Relaxed structures from a DFT study of the ligand transfer Cl* + Sn(acac)2 → acac* + SnCl(acac), which hands acac to a top Hf atom (originally bonded to 4 O and 3 Cl) on chlorinated monoclinic HfO2(-111), with 9.2 Cl per nm²

They can include metastable forms and reference structures, such as a clean host or a free molecule. Learned potentials proposed many of the starting structures, and made any amorphous part.

A slab (C10Cl24H14Hf36O64Sn), relaxed in r2SCAN+rVV10 with the first 42 atoms held:
149
Lattice="11.8704 0 0 -4.9449 11.0328 0 0 0 32.5" pbc="T T F"
Cl 4.511 2.11 6
Cl -1.092 5.788 6.001
Cl 5.171 9.465 6
Cl -0.351 2.509 6.469
Cl 5.913 6.187 6.468
Cl 0.31 9.863 6.469
Cl 7.944 3.608 6.684
Cl 2.34 7.286 6.684
Cl -3.265 10.963 6.684
Cl 7.888 0.628 6.99
Cl 2.283 4.305 6.99
Cl -3.322 7.982 6.99
O 10.39 0.469 8.192
Hf 9.594 2.335 8.177
O 4.785 4.146 8.191
Hf 3.989 6.012 8.177
O -0.821 7.824 8.192
Hf -1.616 9.69 8.177
Hf 3.752 2.41 8.281
Hf -1.853 6.087 8.281
Hf 4.413 9.765 8.281
O 4.139 0.48 8.472
O -1.466 4.158 8.473
O 4.799 7.835 8.473
Hf 6.124 0.074 8.667
Hf 0.519 3.752 8.666
Hf 6.784 7.429 8.666
O 1.78 2.051 8.759
O 8.045 5.729 8.76
O 2.44 9.406 8.759
Hf 0.452 0.42 8.874
Hf 6.717 4.098 8.874
Hf 1.112 7.775 8.874
O 5.896 2.092 9.122
O 0.29 5.77 9.121
O 6.556 9.447 9.121
O -0.585 2.196 9.509
O 5.681 5.873 9.509
O 0.076 9.551 9.509
O 8.383 2.891 9.671
O 2.777 6.569 9.671
O -2.828 10.246 9.671
O 3.76 2.921 10.389
O -1.845 6.599 10.389
O 4.42 10.276 10.387
O 6.624 0.191 10.748
O 1.019 3.867 10.747
O 7.284 7.546 10.747
O 0.23 0.289 10.986
O 6.495 3.966 10.986
O 0.889 7.644 10.986
Hf 5.439 2.032 11.283
Hf -0.166 5.71 11.284
Hf 6.098 9.387 11.282
O 4.852 7.764 11.45
O 4.192 0.409 11.451
O -1.413 4.087 11.451
Hf -0.273 2.315 11.622
Hf 5.992 5.994 11.624
Hf 0.387 9.67 11.623
Hf 8.528 3.477 11.667
Hf 2.922 7.155 11.667
Hf -2.682 10.832 11.667
O 9.672 1.692 11.827
O 4.067 5.368 11.828
O -1.538 9.046 11.83
Hf 8.429 0.062 11.98
Hf 2.824 3.739 11.981
Hf -2.782 7.416 11.981
O 1.756 1.819 12.296
O 8.02 5.498 12.294
O 2.414 9.175 12.295
O 7.239 1.909 12.517
O 1.634 5.586 12.516
O -3.973 9.264 12.517
O 4.497 2.842 12.884
O -1.109 6.52 12.884
O 5.156 10.198 12.881
O -0.119 2.909 13.642
O 6.14 6.582 13.643
O 0.535 10.26 13.643
O 3.241 7.263 13.749
O 8.844 3.588 13.751
O -2.365 10.94 13.753
O 7.975 0 14.142
O 2.373 3.678 14.145
O -3.235 7.356 14.146
Hf 1.549 1.679 14.411
Hf 7.811 5.356 14.41
Hf 2.207 9.032 14.412
O 0.209 0.061 14.507
O 6.475 3.733 14.508
O 0.867 7.412 14.503
Hf 7.734 2.021 14.573
Hf 2.129 5.7 14.571
Hf -3.482 9.378 14.571
O 9.72 1.625 14.797
O 4.114 5.298 14.807
O -1.498 8.977 14.817
Hf 4.502 3.368 14.989
Hf -1.104 7.047 14.989
Hf 5.159 10.724 14.985
O 3.463 1.628 15.12
Hf -1.353 3.445 15.134
O -2.143 5.308 15.117
Hf 4.91 7.122 15.143
O 4.122 8.984 15.116
Hf -0.693 10.797 15.139
Cl 5.987 1.467 16.268
Cl 0.382 5.142 16.265
Cl 6.64 8.829 16.266
Cl 0.311 2.165 16.609
Cl 6.578 5.84 16.601
Cl 0.973 9.521 16.604
Cl 8.597 3.259 16.815
Cl 2.979 6.929 16.8
Cl -2.62 10.611 16.822
Cl 9.373 0.012 17.265
Cl 3.789 3.665 17.29
Cl -1.8 7.337 17.295
H 7.587 7.731 18.756
O 5.164 8.267 19.292
C 7.232 7.208 19.643
H 7.675 6.215 19.684
C 5.733 7.178 19.675
H 0.268 0.329 19.816
H 2.289 4.298 19.968
O 2.846 6.804 20.018
Sn 3.265 9.045 19.967
C 5.08 6.031 20.115
C 3.683 5.882 20.224
H 5.695 5.174 20.356
H 7.574 7.784 20.508
O 4.673 10.735 20.46
H 3.859 3.754 20.611
C 3.118 4.551 20.63
C -0.097 0.562 20.821
H -0.506 1.573 20.782
C 5.729 10.623 21.145
H 0.734 0.519 21.522
H 2.71 4.642 21.641
O 3.847 8.51 21.969
C 5.919 9.67 22.163
C 4.965 8.731 22.553
H 6.841 9.707 22.725
H 5.197 6.822 23.45
C 5.215 7.87 23.757
H 6.163 8.093 24.242
H 4.4 8.008 24.469

A slab (C10Cl24H14Hf36O64Sn), relaxed in r2SCAN+rVV10 with the first 42 atoms held:
149
Lattice="11.8704 0 0 -4.9449 11.0328 0 0 0 32.5" pbc="T T F"
Cl 4.511 2.11 6
Cl -1.092 5.788 6.001
Cl 5.171 9.465 6
Cl -0.351 2.509 6.469
Cl 5.913 6.187 6.468
Cl 0.31 9.863 6.469
Cl 7.944 3.608 6.684
Cl 2.34 7.286 6.684
Cl -3.265 10.963 6.684
Cl 7.888 0.628 6.99
Cl 2.283 4.305 6.99
Cl -3.322 7.982 6.99
O 10.39 0.469 8.192
Hf 9.594 2.335 8.177
O 4.785 4.146 8.191
Hf 3.989 6.012 8.177
O -0.821 7.824 8.192
Hf -1.616 9.69 8.177
Hf 3.752 2.41 8.281
Hf -1.853 6.087 8.281
Hf 4.413 9.765 8.281
O 4.139 0.48 8.472
O -1.466 4.158 8.473
O 4.799 7.835 8.473
Hf 6.124 0.074 8.667
Hf 0.519 3.752 8.666
Hf 6.784 7.429 8.666
O 1.78 2.051 8.759
O 8.045 5.729 8.76
O 2.44 9.406 8.759
Hf 0.452 0.42 8.874
Hf 6.717 4.098 8.874
Hf 1.112 7.775 8.874
O 5.896 2.092 9.122
O 0.29 5.77 9.121
O 6.556 9.447 9.121
O -0.585 2.196 9.509
O 5.681 5.873 9.509
O 0.076 9.551 9.509
O 8.383 2.891 9.671
O 2.777 6.569 9.671
O -2.828 10.246 9.671
O 3.76 2.921 10.388
O -1.847 6.599 10.388
O 4.419 10.275 10.387
O 6.624 0.19 10.748
O 1.019 3.867 10.747
O 7.284 7.545 10.747
O 0.23 0.289 10.985
O 6.495 3.967 10.985
O 0.889 7.644 10.986
Hf 5.439 2.032 11.283
Hf -0.168 5.71 11.283
Hf 6.1 9.387 11.282
O 4.192 0.409 11.453
O -1.414 4.087 11.451
O 4.853 7.765 11.453
Hf -0.273 2.315 11.622
Hf 5.992 5.993 11.624
Hf 0.388 9.669 11.624
Hf 8.527 3.478 11.668
Hf 2.923 7.155 11.667
Hf -2.682 10.831 11.668
O 9.671 1.693 11.826
O 4.067 5.368 11.83
O -1.538 9.046 11.827
Hf 8.428 0.063 11.979
Hf 2.823 3.739 11.98
Hf -2.781 7.417 11.983
O 1.755 1.82 12.296
O 8.018 5.498 12.298
O 2.416 9.173 12.296
O 7.238 1.91 12.518
O 1.632 5.585 12.514
O -3.972 9.262 12.518
O 4.499 2.845 12.884
O -1.111 6.519 12.882
O 5.158 10.204 12.878
O -0.119 2.909 13.642
O 6.139 6.579 13.647
O 0.539 10.257 13.643
O 3.24 7.257 13.749
O 8.843 3.587 13.752
O -2.366 10.94 13.75
O 7.974 0 14.139
O 2.375 3.679 14.143
O -3.238 7.356 14.15
Hf 1.548 1.677 14.412
Hf 7.814 5.355 14.414
Hf 2.209 9.029 14.413
O 0.211 0.06 14.503
O 6.474 3.736 14.514
O 0.866 7.413 14.504
Hf 7.734 2.019 14.574
Hf 2.127 5.7 14.569
Hf -3.48 9.378 14.576
O 9.72 1.624 14.797
O 4.111 5.3 14.828
O -1.494 8.977 14.802
Hf 4.5 3.367 14.985
Hf -1.104 7.047 14.992
Hf 5.162 10.723 14.979
O 3.464 1.627 15.112
Hf -1.352 3.442 15.134
O -2.141 5.306 15.117
Hf 4.916 7.121 15.145
O 4.133 8.98 15.093
Hf -0.694 10.796 15.136
Cl 5.981 1.473 16.269
Cl 0.385 5.133 16.263
Cl 6.64 8.839 16.276
Cl 0.299 2.152 16.609
Cl 6.591 5.859 16.615
Cl 0.972 9.528 16.608
Cl 8.596 3.259 16.817
Cl 2.961 6.962 16.793
Cl -2.616 10.61 16.811
Cl 4.359 11.02 17.245
Cl 3.76 3.651 17.286
Cl -1.796 7.349 17.286
H 4.609 5.795 18.938
H 8.346 5.649 19.41
O 5.485 8.127 19.366
C 4.19 6.23 19.844
C 4.366 7.718 19.848
H 3.15 5.927 19.949
Sn 6.587 9.897 19.91
H 6.924 0.358 20.083
O 8.115 8.229 20.072
H -2.073 6.244 20.182
C 8.755 5.982 20.368
C 3.36 8.529 20.363
O 4.49 10.612 20.366
C 3.442 9.926 20.52
H 2.431 8.047 20.636
H 4.761 5.828 20.687
C 8.001 7.205 20.805
C 2.204 10.693 20.894
H 8.696 5.168 21.088
H 1.342 10.051 21.062
H 7.347 0.26 21.783
C 7.236 7.152 21.987
O 6.342 9.361 21.97
C 6.519 8.218 22.523
H 7.258 6.233 22.557
H 4.79 8.219 23.753
C 5.867 8.077 23.867
H 6.061 7.111 24.328
H 6.225 8.874 24.522

A slab (C5Cl23H7Hf36O62), relaxed in r2SCAN+rVV10 with the first 42 atoms held:
133
Lattice="11.8704 0 0 -4.9449 11.0328 0 0 0 32.5" pbc="T T F"
Cl 4.511 2.11 6
Cl -1.092 5.788 6.001
Cl 5.171 9.465 6
Cl -0.351 2.509 6.469
Cl 5.913 6.187 6.468
Cl 0.31 9.863 6.469
Cl 7.944 3.608 6.684
Cl 2.34 7.286 6.684
Cl -3.265 10.963 6.684
Cl 7.888 0.628 6.99
Cl 2.283 4.305 6.99
Cl -3.322 7.982 6.99
O 10.39 0.469 8.192
Hf 9.594 2.335 8.177
O 4.785 4.146 8.191
Hf 3.989 6.012 8.177
O -0.821 7.824 8.192
Hf -1.616 9.69 8.177
Hf 3.752 2.41 8.281
Hf -1.853 6.087 8.281
Hf 4.413 9.765 8.281
O 4.139 0.48 8.472
O -1.466 4.158 8.473
O 4.799 7.835 8.473
Hf 6.124 0.074 8.667
Hf 0.519 3.752 8.666
Hf 6.784 7.429 8.666
O 1.78 2.051 8.759
O 8.045 5.729 8.76
O 2.44 9.406 8.759
Hf 0.452 0.42 8.874
Hf 6.717 4.098 8.874
Hf 1.112 7.775 8.874
O 5.896 2.092 9.122
O 0.29 5.77 9.121
O 6.556 9.447 9.121
O -0.585 2.196 9.509
O 5.681 5.873 9.509
O 0.076 9.551 9.509
O 8.383 2.891 9.671
O 2.777 6.569 9.671
O -2.828 10.246 9.671
O 3.763 2.924 10.385
O -1.841 6.603 10.369
O 4.423 10.275 10.394
O 6.635 0.189 10.746
O 1.013 3.861 10.741
O 7.277 7.549 10.753
O 0.229 0.296 10.979
O 6.491 3.967 10.992
O 0.89 7.649 10.986
Hf 5.445 2.039 11.283
Hf -0.161 5.703 11.269
Hf 6.104 9.389 11.277
O 4.203 0.412 11.429
O -1.42 4.083 11.441
O 4.855 7.768 11.463
Hf -0.279 2.313 11.621
Hf 0.395 9.67 11.627
Hf -2.669 10.855 11.643
Hf 8.524 3.478 11.66
Hf 5.978 6.013 11.678
Hf 2.924 7.161 11.681
O 9.667 1.687 11.837
O -1.531 9.052 11.84
O 4.065 5.369 11.854
Hf -2.776 7.415 11.949
Hf 8.429 0.051 11.986
Hf 2.825 3.739 11.968
O 1.755 1.832 12.283
O 8.009 5.504 12.281
O 2.424 9.174 12.3
O 7.237 1.897 12.518
O 1.628 5.584 12.478
O -3.953 9.289 12.472
O 4.5 2.842 12.888
O -1.125 6.486 12.859
O 5.171 10.193 12.894
O -0.133 2.894 13.645
O 0.551 10.278 13.64
O 8.84 3.567 13.75
O 6.094 6.556 13.742
O -2.315 10.988 13.725
O 3.238 7.256 13.769
O 2.39 3.695 14.127
O -3.205 7.373 14.096
O 3.042 11.015 14.161
Hf 1.559 1.695 14.399
Hf 7.78 5.375 14.391
O 0.813 7.431 14.421
Hf 2.207 9.008 14.418
O 0.233 0.084 14.454
O 6.469 3.729 14.517
Hf 2.102 5.717 14.53
Hf -3.425 9.405 14.48
Hf 7.723 2.01 14.551
O -1.47 8.995 14.823
O 9.695 1.583 14.881
Hf 4.495 3.396 15.002
O 4.074 5.323 14.97
Hf -1.133 7.043 14.953
Hf 5.196 10.688 14.975
Hf -1.386 3.439 15.122
O -2.19 5.304 15.131
Hf -0.68 10.827 15.135
O 3.461 1.661 15.157
O 4.12 8.977 15.157
Hf 4.882 7.117 15.426
Cl 6.83 8.833 16.148
Cl 0.322 5.06 16.17
Cl 6.005 1.479 16.27
Cl 0.31 2.126 16.606
Cl 6.804 5.8 16.629
Cl 0.98 9.571 16.61
Cl 2.566 6.929 16.704
Cl -2.567 10.636 16.826
Cl 8.641 3.177 16.871
O 4.863 10.775 17.027
Cl -1.685 7.335 17.305
Cl 3.913 3.667 17.374
O 4.92 7.713 17.456
C 4.912 10.65 18.307
C 5.062 8.114 18.64
H 10.415 1.639 18.688
H 8.726 1.282 18.964
C 5.046 9.466 19.036
C 9.737 0.888 19.09
H 4.588 6.213 19.466
H 6.279 6.666 19.576
C 5.258 7.049 19.674
H 9.93 0.738 20.149
H 5.125 9.613 20.103
H 5.117 7.414 20.688
